Relaxed structures: Cu3Au(111) on K-ended KMgF3(001) (cubic perovskite structure)

The metal film is strained to fit the substrate, and the learned potential PET-MAD placed it. DFT then relaxed the substrate's upper half and the film's two nearest planes, with the rest of the film rigid.

The interface (12 Au, 36 Cu, 45 F, 15 K and 15 Mg atoms), relaxed in r2SCAN+rVV10:
123
Lattice="3.9621 3.9621 0 -11.8864 7.9243 0 0 0 30.3771" pbc="T T F"
F 0 1.981 5.5
F -5.943 3.962 5.5
F -1.981 3.962 5.5
F 1.981 3.962 5.5
F -7.924 5.943 5.5
F -3.962 5.943 5.5
F 0 5.943 5.5
F -9.905 7.924 5.5
F -5.943 7.924 5.5
F -7.924 9.905 5.5
Mg -1.981 1.981 5.614
Mg 1.981 1.981 5.614
Mg -5.943 5.943 5.614
Mg -1.981 5.943 5.614
Mg -5.943 9.905 5.614
K 0 0 7.5
F -1.981 1.981 7.549
F 1.981 1.981 7.549
K -3.962 3.962 7.5
K 0 3.962 7.5
F -5.943 5.943 7.549
F -1.981 5.943 7.549
K -7.924 7.924 7.5
K -3.962 7.924 7.5
F -5.943 9.905 7.549
Mg -1.981 1.981 9.528
F 0 1.981 9.528
Mg 1.981 1.981 9.528
F -5.943 3.962 9.528
F -1.981 3.962 9.528
F 1.981 3.962 9.528
F -7.924 5.943 9.528
Mg -5.943 5.943 9.528
F -3.962 5.943 9.528
Mg -1.981 5.943 9.528
F 0 5.943 9.528
F -9.905 7.924 9.528
F -5.943 7.924 9.528
F -7.924 9.905 9.528
Mg -5.943 9.905 9.528
F -1.984 1.985 11.521
K -3.962 3.963 11.509
K 0 3.963 11.508
K 3.962 3.961 11.507
F -5.944 5.944 11.52
F -1.979 5.942 11.523
K -7.925 7.924 11.508
K -3.962 7.925 11.506
F -9.901 9.901 11.521
F -5.945 9.907 11.524
Mg -1.98 1.982 13.524
F 0 1.981 13.489
Mg 1.98 1.979 13.524
F -5.942 3.964 13.497
F -1.981 3.966 13.51
F 1.981 3.961 13.493
F -7.927 5.943 13.501
Mg -5.944 5.944 13.523
F -3.961 5.943 13.499
Mg -1.98 5.946 13.53
F 0 5.946 13.507
F -9.906 7.92 13.508
F -5.946 7.925 13.497
F -7.924 9.904 13.509
Mg -5.944 9.903 13.531
K -3.96 3.967 15.414
K 0.005 3.961 15.4
K 3.958 3.964 15.399
K -7.926 7.922 15.413
K -3.963 7.92 15.387
F -1.97 1.972 15.506
F 1.966 1.978 15.505
F -5.942 5.952 15.502
F -1.985 5.965 15.523
F -5.939 9.888 15.53
Au -1.807 3.737 18.541
Au -7.084 5.066 18.541
Au -8.415 10.341 18.539
Cu -1.278 1.061 18.628
Cu -2.568 6.34 18.573
Cu -5.048 6.975 18.64
Cu -10.325 8.311 18.648
Cu -5.737 9.802 18.552
Cu 0.88 3.205 18.659
Cu -4.4 4.542 18.687
Cu 0.231 5.658 18.652
Cu -7.889 7.656 18.693
Au 0.35 1.577 20.609
Cu -2.28 2.259 20.646
Cu -8.225 6.16 20.648
Au -0.973 6.862 20.607
Cu -3.592 7.523 20.625
Au -6.238 8.196 20.601
Cu -6.912 10.809 20.63
Cu 2.368 3.539 20.655
Cu -0.327 4.209 20.65
Cu -2.909 4.87 20.651
Cu -5.622 5.541 20.659
Cu -8.883 8.875 20.656
Cu 1.872 2.049 22.678
Cu -0.769 2.71 22.678
Cu -3.411 3.37 22.678
Cu 3.853 4.03 22.678
Au 1.212 4.691 22.678
Cu -1.43 5.351 22.678
Au -4.071 6.011 22.678
Cu -6.713 6.672 22.678
Au -9.354 7.332 22.678
Cu -2.09 7.992 22.678
Cu -4.732 8.653 22.678
Cu -7.373 9.313 22.678
Cu -1.21 1.169 24.823
Cu 0.771 3.15 24.823
Au -1.87 3.81 24.823
Cu -4.511 4.471 24.823
Au -7.153 5.131 24.823
Cu 0.111 5.791 24.823
Cu -2.53 6.452 24.823
Cu -5.172 7.112 24.823
Cu -7.813 7.772 24.823
Cu -10.455 8.433 24.823
Cu -5.832 9.753 24.823
Au -8.473 10.414 24.823

The substrate's slab alone (45 F, 15 K and 15 Mg atoms), relaxed in r2SCAN+rVV10:
75
Lattice="3.9621 3.9621 0 -11.8864 7.9243 0 0 0 30.3771" pbc="T T F"
F 0 1.981 5.5
F -5.943 3.962 5.5
F -1.981 3.962 5.5
F 1.981 3.962 5.5
F -7.924 5.943 5.5
F -3.962 5.943 5.5
F 0 5.943 5.5
F -9.905 7.924 5.5
F -5.943 7.924 5.5
F -7.924 9.905 5.5
Mg -1.981 1.981 5.614
Mg 1.981 1.981 5.614
Mg -5.943 5.943 5.614
Mg -1.981 5.943 5.614
Mg -5.943 9.905 5.614
K 0 0 7.501
F -1.981 1.981 7.549
F 1.981 1.981 7.549
K -3.962 3.962 7.501
K 0 3.962 7.501
F -5.943 5.943 7.549
F -1.981 5.943 7.549
K -7.924 7.924 7.501
K -3.962 7.924 7.501
F -5.943 9.905 7.549
Mg -1.981 1.981 9.528
F 0 1.981 9.528
Mg 1.981 1.981 9.528
F -5.943 3.962 9.528
F -1.981 3.962 9.528
F 1.981 3.962 9.528
F -7.924 5.943 9.528
Mg -5.943 5.943 9.528
F -3.962 5.943 9.528
Mg -1.981 5.943 9.528
F 0 5.943 9.528
F -9.905 7.924 9.528
F -5.943 7.924 9.528
F -7.924 9.905 9.528
Mg -5.943 9.905 9.528
K 0 0 11.509
F -1.981 1.981 11.509
F 1.981 1.981 11.509
K -3.962 3.962 11.509
K 0 3.962 11.509
F -5.943 5.943 11.509
F -1.981 5.943 11.509
K -7.924 7.924 11.509
K -3.962 7.924 11.509
F -5.943 9.905 11.509
Mg -1.981 1.981 13.509
F 0 1.981 13.48
Mg 1.981 1.981 13.509
F -5.943 3.962 13.48
F -1.981 3.962 13.48
F 1.981 3.962 13.48
F -7.924 5.943 13.48
Mg -5.943 5.943 13.509
F -3.962 5.943 13.48
Mg -1.981 5.943 13.509
F 0 5.943 13.48
F -9.905 7.924 13.48
F -5.943 7.924 13.48
F -7.924 9.905 13.48
Mg -5.943 9.905 13.509
K 0 0 15.407
K -3.962 3.962 15.407
K 0.001 3.962 15.407
K -7.924 7.924 15.407
K -3.962 7.924 15.407
F -1.981 1.981 15.475
F 1.981 1.981 15.475
F -5.943 5.943 15.475
F -1.981 5.943 15.475
F -5.943 9.905 15.475

The strained film alone (12 Au and 36 Cu atoms), relaxed in r2SCAN+rVV10:
48
Lattice="3.9621 3.9621 0 -11.8864 7.9243 0 0 0 30.3771" pbc="T T F"
Au -1.802 3.711 17.918
Au -7.085 5.032 17.918
Au -8.406 10.315 17.918
Cu -1.269 1.028 18.02
Cu 0.882 3.182 18.022
Cu -4.401 4.502 18.022
Cu 0.24 5.631 18.025
Cu -2.59 6.31 18.02
Cu -5.042 6.951 18.025
Cu -7.873 7.631 18.02
Cu -10.325 8.272 18.025
Cu -5.722 9.785 18.022
Au 0.36 1.554 19.985
Cu -2.273 2.23 20.022
Cu 2.367 3.505 20.032
Cu -0.323 4.183 20.026
Cu -2.916 4.826 20.032
Cu -5.606 5.504 20.026
Cu -8.199 6.147 20.032
Au -0.961 6.836 19.985
Cu -3.593 7.513 20.022
Au -6.244 8.157 19.985
Cu -8.876 8.834 20.022
Cu -6.926 10.787 20.026
Cu 1.877 2.021 22.055
Cu -0.765 2.681 22.055
Cu -3.406 3.342 22.055
Cu 3.858 4.002 22.055
Au 1.217 4.662 22.055
Cu -1.425 5.323 22.055
Au -4.066 5.983 22.055
Cu -6.708 6.644 22.055
Au -9.349 7.304 22.055
Cu -2.085 7.964 22.055
Cu -4.727 8.625 22.055
Cu -7.368 9.285 22.055
Cu -1.205 1.141 24.201
Cu 0.776 3.122 24.201
Au -1.865 3.782 24.201
Cu -4.507 4.442 24.201
Au -7.148 5.103 24.201
Cu 0.116 5.763 24.201
Cu -2.526 6.423 24.201
Cu -5.167 7.084 24.201
Cu -7.808 7.744 24.201
Cu -10.45 8.404 24.201
Cu -5.827 9.725 24.201
Au -8.469 10.386 24.201
